Relaxed structures: amorphous SiO2/HfO2 with an oxide layer of 75% Al and 25% Ta

Each slab has the added oxide between SiO2 below and HfO2 above. Learned potentials melted, quenched and relaxed it. DFT then relaxed only its middle, for up to 12 steps.

A slab (Al6Hf24O110Si24Ta2), relaxed in r2SCAN:
166
Lattice="10.5 0 0 0 10.5 0 0 0 29" pbc="T T F"
O 7.008 1.477 5.43
O 7.602 4.289 5.463
O 7.91 9.407 5.515
O 3.692 1.853 5.63
O 3.615 4.779 5.731
O 8.846 6.849 5.688
O 2.352 7.379 5.806
O 5.194 10.15 5.834
O 0.074 8.82 6.038
O 2.514 9.981 6.132
Si 6.789 10.482 6.074
Si 7.038 2.917 6.2
Si 9.007 8.393 6.241
Si 7.943 5.652 6.335
Si 3.836 0.393 6.384
Si 3.943 3.288 6.385
Si 1.629 8.667 6.527
Si 2.973 6.073 6.553
O 6.534 6.389 6.648
O 5.534 3.272 6.74
O 1.665 5.462 7.304
O 8.116 2.613 7.366
O 2.869 3.189 7.614
O 4.109 6.675 7.559
O 8.678 5.124 7.699
O 6.96 10.434 7.695
O 8.649 8.45 7.84
O 0.127 3.354 7.918
O 3.984 0.674 7.99
Si 5.672 6.67 7.979
Si 1.584 4.051 8.082
Si 9.042 3.619 8.214
O 1.655 8.47 8.153
Si 7.398 9.168 8.615
O 6.181 8.06 8.675
O 5.913 5.393 8.947
O 4.018 8.924 9.401
Si 3.833 0.06 9.489
Si 2.399 8.719 9.542
O 8.169 3.796 9.643
O 1.71 4.261 9.683
O 2.236 10.335 9.949
O 7.957 9.762 9.953
Si 6.858 4.711 10.122
O 2.071 7.458 10.47
O 4.794 0.74 10.586
O 5.774 3.853 11.009
O 8.84 1.575 11.109
O 7.455 5.793 11.212
Si 8.269 0.053 11.289
Si 1.72 3.984 11.271
O 4.066 5.813 11.505
O 0.528 2.983 11.692
O 3.175 3.37 11.684
Si 2.653 6.617 11.727
Si 4.504 4.281 11.933
O 1.573 5.431 12.02
O 9.424 9.71 12.044
O 6.892 0.047 12.11
Si 5.343 0.519 12.121
Si 9.542 2.588 12.176
O 8.711 3.922 12.523
Si 8.121 5.444 12.656
O 4.479 9.839 12.812
O 2.889 7.73 12.859
O 5.293 1.856 12.966
O 9.331 6.471 13.027
O 9.569 1.717 13.582
O 4.879 4.332 13.564
Si 4.128 8.49 13.602
O 5.337 7.486 13.821
Hf 9.897 10.039 13.855
O 7.155 5.512 13.966
O 1.252 10.371 13.971
Al 5.512 2.787 14.396
Al 5.295 5.884 14.554
Si 9.752 6.789 14.564
O 0.851 6.945 14.677
O 8.115 0.121 14.833
O 7.256 3.063 14.941
Al 8.448 1.819 14.995
O 9.104 8.291 14.957
O 3.352 8.956 15.031
O 3.559 6.167 15.226
Al 2.16 10.31 15.454
O 9.286 5.607 15.575
Al 7.666 4.716 15.687
O 4.817 2.025 15.757
Ta 2.319 7.359 15.881
Al 7.764 9.27 15.896
O 1.85 1.418 16.147
O 5.964 5.183 16.102
O 6.145 8.936 16.259
O 1.209 9.104 16.335
O 9.448 1.911 16.396
Ta 0.533 1.871 17.337
O 8.38 4.286 17.377
O 1.034 6.85 17.372
O 8.627 9.76 17.361
O 3.442 7.569 17.512
O 0.816 3.768 17.555
O 3.543 10.472 17.628
Hf 4.692 1.804 17.683
O 3.646 3.716 17.732
O 8.956 7.123 17.831
Hf 10.11 5.397 17.869
Hf 10.355 8.708 17.905
Hf 5.147 8.962 17.965
Hf 5.222 5.082 18.081
O 5.882 7.014 18.096
O 0.437 0.163 18.219
O 6.147 0.463 18.201
O 6.101 3.187 18.273
O 1.384 1.999 19.21
Hf 7.795 3.63 19.223
Hf 2.349 3.767 19.239
Hf 7.864 10.459 19.165
Hf 2.352 0.066 19.297
Hf 2.468 7.104 19.252
Hf 7.533 7.097 19.294
O 1.229 5.451 19.406
O 1.277 8.701 19.373
O 6.585 8.885 19.479
O 8.722 1.823 19.561
O 6.594 5.255 19.592
O 3.824 5.441 19.641
O 3.807 1.758 19.669
O 9.138 5.225 19.669
O 3.795 8.863 19.733
O 9.129 8.863 19.722
O 2.664 3.59 21.345
O 7.914 3.58 21.346
O 2.663 7.099 21.349
O 7.914 7.083 21.35
O 2.664 0.096 21.352
O 7.913 0.079 21.352
O 5.193 0.087 21.545
O 10.443 0.09 21.547
O 5.193 3.587 21.541
O 10.443 3.587 21.547
O 5.193 7.09 21.543
O 10.441 7.092 21.549
Hf 4.078 1.838 21.831
Hf 9.329 1.837 21.833
Hf 4.081 5.339 21.827
Hf 9.331 5.336 21.832
Hf 4.076 8.84 21.834
Hf 9.327 8.839 21.836
Hf 1.414 0.092 22.939
Hf 6.662 0.082 22.936
Hf 1.419 3.59 22.934
Hf 6.666 3.582 22.931
Hf 1.416 7.093 22.936
Hf 6.664 7.083 22.934
O 2.711 1.845 23.307
O 7.958 1.831 23.304
O 2.714 5.342 23.3
O 7.963 5.327 23.305
O 2.709 8.844 23.309
O 7.958 8.828 23.31
O 0.268 1.842 23.363
O 5.517 1.836 23.358
O 0.273 5.342 23.358
O 5.52 5.336 23.355
O 0.266 8.844 23.365
O 5.516 8.835 23.362

A slab (Al6Hf24O110Si24Ta2), relaxed in r2SCAN:
166
Lattice="10.5 0 0 0 10.5 0 0 0 29" pbc="T T F"
O 0.666 5.363 5.281
O 9.705 2.914 5.363
O 4.953 0.424 5.722
O 2.442 7.147 5.651
O 10.183 0.298 5.79
O 7.594 1.298 5.801
O 0.193 8.203 5.887
O 2.316 9.972 5.888
Si 9.18 1.547 6.14
Si 10.303 4.247 6.097
O 4.221 5.457 6.129
Si 0.956 6.766 6.104
O 5.508 2.968 6.257
O 4.506 8.368 6.35
Si 6.073 1.426 6.404
O 6.653 5.391 6.395
Si 0.749 9.684 6.353
Si 3.874 9.891 6.424
O 9.153 5.271 6.555
Si 3.725 6.947 6.587
Si 5.353 4.503 6.774
O 0.578 3.699 7.418
Si 7.882 5.614 7.4
O 9.308 1.839 7.738
O 0.909 6.389 7.704
O 6.154 0.969 7.969
O 0.769 9.697 7.987
O 3.804 10.355 7.989
O 7.91 7.113 8.051
O 3.369 6.848 8.183
O 5.13 4.514 8.395
Si 10.492 2.656 8.513
O 7.689 4.542 8.621
Si 4.909 0.551 8.938
O 1.204 1.643 8.891
Si 2.011 6.292 8.889
Si 1.08 0.068 9.346
Si 6.276 4.867 9.478
O 2.031 4.84 9.664
Si 7.896 7.119 9.668
O 9.825 3.169 9.89
O 4.828 1.791 10.019
O 6.455 6.402 9.991
O 5.114 9.765 9.953
O 9.156 6.181 10.121
O 2.341 10.006 10.143
O 1.86 7.099 10.323
O 8.017 8.461 10.521
O 10.391 10.475 10.457
Al 3.668 9.068 10.556
O 7.434 2.123 10.73
O 5.849 4.1 10.791
Si 5.872 2.506 11.063
Si 8.848 2.817 11.146
Si 1.853 5.582 11.133
Si 9.391 5.664 11.643
O 8.597 4.26 11.89
O 0.452 5.32 11.855
Si 10.141 0.259 12.034
O 3.915 8.148 11.993
O 9.573 1.777 12.15
O 3.05 5.476 12.164
Si 8.223 8.377 12.154
O 8.903 6.923 12.544
O 5.552 2.409 12.628
O 9.128 9.631 12.576
O 6.833 8.465 12.885
O 0.899 0.187 13.065
Al 3.224 6.895 13.125
Al 5.2 8.567 13.173
O 4.638 10.1 13.763
O 1.716 7.208 13.918
Al 6.007 3.023 14.156
O 4.601 7.216 14.204
Si 0.827 0.273 14.695
O 7.562 2.755 14.756
O 1.984 1.283 15.237
O 5.341 4.425 15.232
O 9.878 0.696 15.264
O 4.853 2.041 15.27
O 0.947 9.304 15.374
Ta 4.655 0.057 15.535
O 10.462 3.388 15.576
Ta 1.253 7.492 15.696
O 9.885 6.924 15.777
O 7.04 6.756 15.914
O 6.282 9.818 15.941
Hf 8.944 2.279 15.973
Al 1.512 2.79 16.007
O 2.906 3.889 15.976
Si 4.437 3.395 16.115
Hf 5.015 6.644 16.16
O 3.376 9.393 16.194
O 2.843 6.686 16.297
Si 8.484 6.863 16.597
O 8.378 8.228 17.637
O 8.367 0.419 17.679
O 4.563 3.004 17.673
O 5.14 8.046 17.723
O 4.78 0.317 17.771
O 1.57 2.758 17.783
O 8.791 3.127 17.843
O 4.622 5.511 17.758
O 8.663 5.737 17.759
O 1.095 8.141 17.781
O 1.274 0.166 17.995
Hf 6.605 9.698 18.02
O 0.967 5.257 18.101
Hf 2.853 4.459 18.238
Hf 3.027 9.69 18.221
Hf 10.031 9.713 18.233
Al 9.848 4.535 18.576
O 6.573 0.65 19.444
Hf 4.903 1.881 19.387
Hf 8.261 1.907 19.395
Hf 1.128 6.895 19.438
Hf 4.84 6.879 19.412
Hf 1.305 1.719 19.456
Hf 8.167 6.957 19.5
O 3.125 0.711 19.615
O 9.984 0.673 19.645
O 2.957 5.947 19.617
O 6.54 5.938 19.696
O 3.131 8.44 19.764
O 6.667 8.523 19.768
O 10.024 8.474 19.82
O 6.564 3.078 19.873
O 3.078 3.248 19.855
O 10.152 3.241 19.866
O 9.893 5.883 19.884
O 1.314 2.082 21.524
O 4.817 2.079 21.519
O 8.316 2.083 21.519
O 1.323 7.333 21.506
O 4.817 7.331 21.517
O 8.316 7.333 21.51
O 1.322 4.607 21.708
O 4.82 4.607 21.709
O 8.32 4.611 21.707
O 1.321 9.862 21.703
O 4.822 9.858 21.716
O 8.318 9.861 21.71
Hf 3.071 3.492 22.003
Hf 6.57 3.493 21.998
Hf 10.069 3.495 22.003
Hf 3.069 8.744 21.995
Hf 6.57 8.745 22
Hf 10.07 8.748 21.989
Hf 1.319 0.827 23.104
Hf 4.821 0.83 23.105
Hf 8.32 0.832 23.103
Hf 1.323 6.084 23.092
Hf 4.821 6.078 23.099
Hf 8.321 6.083 23.095
O 3.069 2.124 23.479
O 6.567 2.124 23.474
O 10.063 2.128 23.481
O 3.072 4.934 23.524
O 6.571 4.932 23.523
O 10.072 4.938 23.522
O 3.064 7.376 23.47
O 6.573 7.373 23.472
O 10.071 7.379 23.46
O 3.066 10.181 23.523
O 6.572 10.182 23.531
O 10.072 10.184 23.52

A slab (Al6Hf24O110Si24Ta2), relaxed in r2SCAN:
166
Lattice="10.5 0 0 0 10.5 0 0 0 29" pbc="T T F"
O 9.567 7.525 5.193
O 6.724 8.22 5.172
O 1.742 6.793 5.649
O 4.538 7.1 5.693
Si 8.147 7.855 5.961
Si 5.357 8.448 6.11
Si 0.199 6.823 6.171
O 7.968 3.675 6.341
O 10.166 5.298 6.421
Si 3.17 6.574 6.421
O 4.016 9.436 6.452
O 6.979 1.038 6.634
O 5.403 3.307 6.622
O 3.407 5.007 6.673
O 8.493 9.266 6.743
O 7.877 6.436 6.806
Si 6.842 2.643 6.97
Si 8.683 5.002 7.027
O 6.141 8.973 7.467
Si 7.304 10.127 7.455
Si 4.506 4.257 7.588
O 0.11 7.643 7.573
O 3.148 7.397 7.826
Si 3.329 9.028 7.9
O 1.824 9.548 8.15
O 5.345 5.358 8.502
O 6.963 2.756 8.579
O 3.683 3.305 8.599
O 8.854 4.557 8.6
Si 0.592 8.653 8.737
O 7.638 0.006 8.981
O 9.391 1.949 9.227
O 4.172 9.455 9.216
O 10.077 9.801 9.22
Si 8.348 3.199 9.338
Si 9.05 0.411 9.687
O 0.939 7.606 9.902
Si 3.137 3.966 10.063
O 1.892 5.08 10.053
Si 5.418 5.768 10.06
O 4.653 7.149 10.31
O 6.991 5.924 10.403
Si 0.882 6.21 10.717
Si 4.276 8.665 10.661
O 4.466 4.633 10.772
O 8.182 3.67 10.874
O 9.816 5.755 10.866
O 2.595 2.754 10.955
Si 8.274 5.283 11.206
O 9.129 0.311 11.29
O 2.881 8.791 11.471
O 5.435 9.125 11.742
O 1.148 0.933 12.053
O 1.433 6.672 12.192
Si 10.324 0.054 12.366
Si 2.243 2.074 12.364
O 0.383 9.035 12.444
Si 1.814 8.238 12.588
O 7.926 5.615 12.723
O 3.704 1.51 12.911
Si 5.565 8.649 13.289
O 1.586 3.045 13.474
O 4.95 7.18 13.603
O 9.584 0.474 13.722
O 7.075 8.597 13.891
O 2.438 8.434 14.045
O 9.6 4.05 14.098
O 2.685 5.254 14.091
O 4.911 9.901 14.197
Si 4.109 0.848 14.319
O 5.818 4.535 14.46
Hf 7.847 4.929 14.55
Ta 0.832 4.513 14.557
Ta 4.245 5.778 14.824
O 2.695 0.698 15.09
Si 9.108 0.152 15.216
O 0.366 6.238 15.18
O 5.17 1.595 15.339
Si 7.686 8.205 15.346
O 9.227 8.903 15.346
O 7.584 0.472 15.513
O 7.966 6.638 15.503
Al 2.975 8.638 15.739
Al 5.665 3.26 15.953
Al 0.012 7.703 16.021
O 10.278 0.774 16.123
O 3.771 7.053 16.066
O 0.879 3.581 16.176
O 7.409 3.69 16.194
O 4.189 4.286 16.25
Al 5.974 10.42 16.236
Hf 1.527 1.557 16.387
O 1.349 8.759 16.444
O 6.855 8.788 16.596
O 4.203 9.658 16.691
O 9.998 7.6 17.688
O 5.629 2.821 17.812
O 2.375 2.771 17.931
O 6.205 0.274 17.974
O 1.858 0.371 17.955
O 9.327 5.141 18.045
O 9.388 2.638 18.058
O 5.905 5.315 18.149
Hf 7.659 3.944 18.224
O 2.223 5.313 18.152
Hf 4.044 4.223 18.327
Hf 0.521 3.987 18.372
Hf 0.59 9.233 18.447
O 9.145 10.101 18.375
Al 4.112 9.375 18.462
Al 7.313 9.414 18.62
O 2.678 8.381 18.781
O 5.48 8.439 18.983
O 7.779 7.826 19.337
Hf 5.774 1.527 19.522
Hf 9.374 6.639 19.464
Hf 9.261 1.281 19.561
Hf 2.312 1.521 19.619
Hf 2.185 6.661 19.64
Hf 6.039 6.654 19.603
O 7.5 2.576 19.714
O 4.028 0.137 19.803
O 0.606 2.619 19.845
O 4.056 2.768 19.832
O 0.535 5.305 20.032
O 7.662 5.343 20.035
O 4.073 5.682 19.966
O 0.486 7.854 19.951
O 0.586 0.103 20.082
O 7.427 0.057 20.107
O 2.304 1.262 21.713
O 5.816 1.264 21.71
O 9.309 1.269 21.71
O 2.313 6.512 21.706
O 5.808 6.514 21.708
O 9.308 6.517 21.705
O 2.31 3.983 21.901
O 5.809 3.985 21.898
O 9.309 3.99 21.905
O 2.307 9.235 21.903
O 5.809 9.236 21.907
O 9.308 9.24 21.902
Hf 0.56 5.101 22.188
Hf 4.059 5.101 22.189
Hf 7.558 5.103 22.188
Hf 4.058 10.349 22.193
Hf 0.558 10.355 22.194
Hf 7.559 10.355 22.195
Hf 2.308 2.516 23.296
Hf 5.81 2.517 23.293
Hf 9.309 2.517 23.297
Hf 2.308 7.762 23.291
Hf 5.808 7.764 23.294
Hf 9.307 7.767 23.29
O 0.556 1.221 23.671
O 4.061 1.22 23.663
O 7.563 1.222 23.671
O 0.56 3.664 23.72
O 4.06 3.662 23.719
O 7.556 3.665 23.717
O 0.561 6.471 23.66
O 4.059 6.468 23.663
O 7.558 6.471 23.663
O 0.557 8.912 23.718
O 4.055 8.911 23.722
O 7.559 8.913 23.72

A slab (Al6Hf24O110Si24Ta2), relaxed in r2SCAN:
166
Lattice="10.5 0 0 0 10.5 0 0 0 29" pbc="T T F"
O 8.241 4.316 5.282
O 5.349 4.508 5.415
O 0.232 5.026 5.401
O 10.277 2.437 5.804
O 2.716 5.594 5.815
O 0.695 7.567 5.872
Si 9.689 3.949 5.988
Si 6.854 4.629 6.097
O 0.072 10.287 6.05
O 8.18 1.117 6.244
Si 1.188 6.043 6.219
O 2.595 9.152 6.231
Si 3.985 4.705 6.34
O 5.634 1.477 6.464
Si 0.996 9.025 6.538
Si 9.772 1.103 6.602
O 3.477 3.138 6.579
O 6.851 6.189 6.607
O 5.046 8.304 7.043
Si 7.044 1.832 7.159
O 6.988 3.467 7.248
Si 4.295 1.884 7.276
Si 3.743 9.258 7.38
Si 5.669 6.847 7.546
O 3.729 0.395 7.593
O 9.613 4.097 7.615
O 4.532 5.652 7.591
O 0.929 5.877 7.83
O 0.747 9.041 8.149
O 9.845 1.242 8.253
O 7.288 1.22 8.655
O 4.702 2.615 8.661
Si 10.188 5.199 8.653
O 3.22 8.6 8.773
O 8.946 6.193 8.938
O 6.398 7.083 8.971
Si 8.743 1.096 9.396
Si 1.74 8.957 9.441
Si 7.562 6.278 9.767
O 0.19 4.435 9.96
Si 4.014 2.613 10.147
O 2.436 2.992 10.061
O 6.995 4.821 10.191
O 8.804 10.193 10.238
O 1.305 7.75 10.364
O 1.638 10.252 10.449
O 9.116 2.26 10.472
Si 1.517 4.103 10.825
O 4.355 1.197 10.897
O 4.651 3.843 10.992
O 2.252 5.514 11.012
O 7.928 7.074 11.108
Si 6.183 4.062 11.373
O 6.811 2.564 11.537
O 6.584 9.915 11.53
Si 1.506 6.803 11.652
Si 8.189 9.993 11.724
Si 8.385 2.408 11.9
O 10.444 6.632 12.117
Si 1.76 10.458 12.084
Ta 5.007 0.069 12.315
O 1.075 3.713 12.322
Si 8.964 7.189 12.342
O 2.175 1.471 12.474
O 3.198 9.696 12.466
O 8.531 0.891 12.571
O 8.822 8.801 12.616
O 8.73 3.717 12.774
O 6.375 4.829 12.789
O 2.391 7.277 12.858
O 0.587 9.994 13.062
Si 1.374 2.551 13.403
O 5.494 1.217 13.627
Si 7.793 4.801 13.602
O 8.384 6.312 13.575
O 5.162 8.979 13.604
Al 3.459 8.286 13.729
O 10.476 1.967 13.909
Hf 9.759 0.233 14.547
O 2.241 2.941 14.697
O 4.313 6.94 14.829
O 7.735 10.215 14.769
Al 6.406 0.776 15.083
O 7.686 4.35 15.119
O 2.708 8.748 15.293
Hf 5.862 8.411 15.523
O 10.421 9.136 15.838
O 8.912 1.706 15.948
O 1.516 5.803 16.1
O 5.319 10.284 16.078
O 6.248 2.104 16.249
Al 7.752 3.017 16.175
O 7.573 7.93 16.237
O 0.986 0.811 16.323
Al 1.823 2.431 16.29
Ta 3.11 6.867 16.33
Al 1.695 9.583 16.484
Al 9.088 8.553 16.823
O 0.512 3.291 17.166
O 4.813 7.844 17.15
O 3.267 2.669 17.329
Hf 0.225 5.271 17.467
Hf 4.801 1.118 17.575
O 3.83 5.644 17.639
O 2.016 7.991 17.555
O 8.458 3.508 17.732
O 3.026 10.439 17.704
Hf 9.77 1.636 17.822
O 9.513 6.99 17.766
O 8.882 10.113 17.821
O 5.586 3.145 18.781
O 5.97 0.345 18.87
Hf 5.143 6.923 18.902
O 1.319 5.501 19.003
Hf 3.709 3.654 19.051
O 6.7 5.586 19.086
O 0.726 1.326 19.157
O 6.724 8.216 19.189
Hf 8.286 6.902 19.445
Hf 2.198 0.184 19.523
Hf 7.475 3.664 19.464
Hf 7.686 10.136 19.46
O 8.5 1.681 19.593
Hf 2.072 7.333 19.565
O 3.886 8.259 19.849
O 3.636 1.713 19.858
O 9.045 5.056 19.938
O 1.186 8.969 19.862
O 4.054 5.395 20.019
O 9.056 8.657 20.049
O 2.629 3.429 21.585
O 7.879 3.423 21.585
O 2.628 6.924 21.584
O 7.878 6.926 21.584
O 2.627 10.423 21.583
O 7.877 10.425 21.586
O 5.157 3.424 21.783
O 10.409 3.424 21.781
O 5.157 6.926 21.78
O 10.407 6.92 21.781
O 5.158 10.425 21.781
O 10.405 10.423 21.781
Hf 4.045 1.674 22.066
Hf 9.294 1.674 22.067
Hf 4.043 5.175 22.068
Hf 9.293 5.172 22.068
Hf 4.043 8.675 22.067
Hf 9.293 8.671 22.067
Hf 1.381 3.423 23.171
Hf 6.631 3.424 23.172
Hf 1.381 6.921 23.171
Hf 6.629 6.924 23.17
Hf 1.38 10.422 23.168
Hf 6.631 10.424 23.172
O 2.677 1.675 23.536
O 7.928 1.677 23.543
O 2.677 5.177 23.543
O 7.925 5.175 23.54
O 2.678 8.674 23.542
O 7.928 8.674 23.543
O 0.236 1.674 23.594
O 5.485 1.674 23.596
O 0.234 5.172 23.598
O 5.484 5.176 23.595
O 0.236 8.672 23.591
O 5.486 8.677 23.594

A slab (Al6Hf24O110Si24Ta2), relaxed in r2SCAN:
166
Lattice="10.5 0 0 0 10.5 0 0 0 29" pbc="T T F"
O 6.974 1.133 5.337
O 4.211 0.313 5.518
O 9.504 0.503 5.527
O 8.792 3.213 5.527
O 1.548 0.157 5.562
Si 8.408 1.641 5.926
O 10.424 8.464 6.055
Si 5.689 0.572 6.188
Si 2.854 0.858 6.234
O 9.564 5.928 6.175
Si 0.152 10.073 6.221
O 3.076 2.492 6.309
Si 8.686 4.574 6.472
O 7.142 5.053 6.454
O 6.045 9.573 6.682
Si 9.586 7.378 6.952
O 4.683 4.481 7.071
O 8.088 7.968 7.052
O 5.433 1.809 7.225
Si 4.251 2.934 7.37
Si 5.97 5.375 7.518
O 8.391 1.663 7.561
O 5.741 6.997 7.597
Si 6.633 8.383 7.595
O 2.651 0.529 7.844
O 0.504 2.255 7.899
O 0.215 10.229 7.856
O 9.149 4.119 7.966
Si 9.465 2.589 8.363
Si 1.196 0.878 8.478
O 10.138 7.206 8.486
O 3.826 2.789 8.91
O 6.43 4.784 8.954
O 6.766 9.087 9.037
O 2.156 7.096 9.283
Si 0.576 7.192 9.774
O 9.307 2.136 9.934
O 4.736 6.272 9.926
O 1.107 0.882 10.082
Si 3.233 6.518 10.342
Si 3.769 3.403 10.38
Si 5.879 5.182 10.409
O 2.79 4.842 10.543
O 0.807 3.37 10.716
O 0.42 5.862 10.698
O 0.143 8.39 10.746
Si 6.783 9.055 10.68
Si 0.124 1.919 10.893
O 5.228 3.77 10.859
O 8.043 8.153 11.095
O 6.902 0.037 11.369
O 3.198 2.336 11.397
Si 1.252 4.706 11.413
O 5.389 8.507 11.353
O 3.432 10.207 11.43
O 3.037 7.49 11.61
O 6.693 5.708 11.665
Si 9.468 8.28 11.903
Si 3.943 8.768 12.042
Si 3.564 1.067 12.288
O 0.1 1.624 12.449
O 9.451 9.648 12.729
O 4.337 5.367 12.813
Si 6.669 0.439 12.926
O 1.662 4.699 12.927
O 9.721 7.059 12.905
O 5.08 1.053 12.992
Si 5.893 5.647 13.137
O 2.691 1.193 13.631
O 7.847 1.266 13.608
O 3.735 8.999 13.639
Al 1.006 1.753 13.922
O 6.109 7.04 13.919
O 6.446 4.453 14.031
Al 3.085 4.974 13.978
O 6.401 9.761 14.045
Hf 9.08 10.369 14.53
Al 9.94 7.239 14.617
Ta 4.483 0.019 14.934
O 0.461 3.078 14.933
O 2.99 6.366 14.978
O 0.382 0.557 15.095
O 0.841 8.127 15.135
O 8.647 8.427 15.113
O 3.41 3.726 15.158
O 9.734 5.646 15.363
Hf 6.7 8.023 15.515
Hf 2.723 8.132 15.508
O 5.516 1.276 15.742
Al 6.685 4.54 15.713
O 8.003 3.315 15.843
O 4.899 8.961 15.937
O 2.84 10.407 15.898
Ta 9.887 3.998 16.154
O 8.23 0.504 16.279
Al 7.057 1.858 16.324
O 7.125 6.139 16.282
Si 3.841 3.79 16.713
O 5.516 3.743 16.793
Hf 1.308 0.806 17.017
O 0.821 4.45 17.326
O 3.191 2.369 17.4
O 2.843 7.842 17.523
O 10.224 2.127 17.572
O 3.336 5.034 17.604
O 7.062 8.3 17.615
O 10.457 10.088 17.732
Al 8.874 0.881 17.966
O 7.288 1.871 18.046
O 8.943 4.521 18.023
O 10.21 7.128 17.99
Hf 1.69 6.105 18.147
Hf 8.096 6.438 18.116
O 2.405 0.035 18.608
O 6.763 5.419 19.066
Hf 3.514 1.646 19.244
Hf 10.169 8.724 19.223
Hf 3.431 8.838 19.224
O 4.904 10.402 19.16
Hf 6.965 3.495 19.286
Hf 0.071 3.618 19.274
Hf 6.653 9.282 19.338
O 8.505 10.216 19.258
O 1.196 5.197 19.738
O 1.589 7.946 19.743
O 1.631 2.35 19.754
O 5.18 2.598 19.776
O 8.447 7.706 19.78
O 5.135 7.899 19.763
O 8.762 2.71 19.883
O 3.357 3.757 21.436
O 6.868 3.755 21.439
O 10.364 3.756 21.439
O 3.36 9.004 21.431
O 6.868 9.004 21.433
O 10.363 9.005 21.432
O 3.359 1.228 21.631
O 6.865 1.227 21.628
O 10.361 1.228 21.633
O 3.363 6.476 21.631
O 6.861 6.475 21.627
O 10.36 6.476 21.632
Hf 1.61 2.344 21.922
Hf 5.111 2.341 21.915
Hf 8.613 2.345 21.92
Hf 1.61 7.591 21.913
Hf 5.112 7.591 21.916
Hf 8.612 7.593 21.914
Hf 3.36 5.005 23.023
Hf 6.861 5.007 23.022
Hf 10.361 5.006 23.025
Hf 3.36 10.252 23.018
Hf 6.863 10.256 23.018
Hf 10.361 10.253 23.019
O 1.61 0.899 23.448
O 5.112 0.9 23.441
O 8.611 0.902 23.447
O 1.613 3.709 23.399
O 5.108 3.71 23.387
O 8.616 3.71 23.397
O 1.61 6.152 23.446
O 5.113 6.153 23.449
O 8.607 6.154 23.445
O 1.614 8.956 23.388
O 5.112 8.959 23.386
O 8.614 8.959 23.389
